Relaxed surfaces of AlZn2 (P-3m1)

Miller indices refer to the conventional cell with roughly a = 2.7 Å, c = 7.0 Å. A slab's termination, or an adsorbate's site, needn't be the most stable one. Unless it was free, the lattice is the bulk crystal's, which may come from another functional.

A (0001) slab (2 Al and 4 Zn atoms), relaxed in r2SCAN+rVV10:
6
Lattice="2.7854 0 0 -1.3927 2.4122 0 0 0 24.9753" pbc="T T F"
Zn 1.393 0.804 6.948
Al 0 0 9.204
Zn 0 1.608 11.424
Zn 1.393 0.804 13.551
Al 0 0 15.771
Zn 0 1.608 18.027

A (11-26) slab (26 Al and 52 Zn atoms), relaxed in r2SCAN+rVV10:
78
Lattice="4.8244 0 0 0 21.2808 0 0 0 25.1928" pbc="T T F"
Al 2.528 15.684 7.126
Zn 1.14 1.235 7.238
Al 4.713 3.433 7.436
Zn 3.499 0.628 7.768
Al 0.095 14.645 7.767
Zn 1.789 18 7.95
Zn 2.081 7.606 8.103
Zn 4.515 7.773 8.074
Zn 3.404 10.653 8.115
Zn 3.408 5.474 8.172
Zn 0.798 20.356 8.458
Zn 0.975 9.927 8.598
Al 2.453 13.374 8.577
Zn 4.165 17.141 8.642
Al 2.345 3.107 8.715
Zn 1.045 5.445 9.203
Zn 3.251 19.592 9.329
Al 0.071 12.418 9.429
Al 4.822 1.929 9.71
Zn 1.552 15.924 9.7
Zn 3.232 8.868 10.009
Al 2.38 0.748 10.334
Zn 0.814 18.449 10.34
Zn 3.976 14.918 10.36
Zn 3.961 4.329 10.545
Al 2.41 11.386 10.511
Zn 0.815 7.818 10.597
Al 0.009 20.916 11.135
Zn 3.173 17.365 11.194
Zn 1.625 3.286 11.342
Zn 1.608 13.852 11.311
Zn 3.116 6.708 11.382
Al 0.022 10.365 11.38
Al 2.442 19.871 12.049
Zn 4.049 12.841 12.149
Zn 0.729 16.245 12.139
Zn 4.045 2.137 12.175
Zn 0.737 5.69 12.17
Al 2.38 9.292 12.373
Al 0.032 18.755 12.82
Zn 1.675 1.076 13.023
Zn 3.192 4.629 13.017
Zn 3.187 15.206 13.044
Al 4.795 8.175 13.143
Zn 1.683 11.802 13.054
Zn 4.121 0.058 13.811
Al 2.391 17.682 13.813
Zn 0.787 3.48 13.851
Zn 0.804 14.195 13.881
Zn 4.063 10.682 13.999
Al 2.403 7.13 14.058
Zn 3.276 2.437 14.648
Zn 1.597 20.229 14.596
Al 0.002 16.661 14.681
Zn 3.261 13.129 14.833
Al 0.032 6.018 14.859
Zn 1.598 9.598 14.853
Zn 4.005 19.178 15.184
Al 2.415 4.837 15.483
Zn 0.86 12.123 15.493
Al 2.341 15.628 15.764
Zn 3.985 8.455 15.864
Zn 1.368 1.321 15.99
Al 0.067 3.659 16.478
Zn 3.071 10.906 16.551
Al 4.783 14.673 16.616
Zn 1.437 18.12 16.595
Zn 1.614 7.691 16.735
Zn 3.829 1.292 17.021
Zn 3.833 17.394 17.078
Zn 2.722 20.274 17.119
Zn 0.331 20.441 17.09
Zn 0.624 10.047 17.243
Zn 3.738 6.138 17.425
Al 2.318 13.402 17.426
Al 2.523 3.333 17.757
Zn 1.272 5.531 17.954
Al 4.708 12.363 18.067
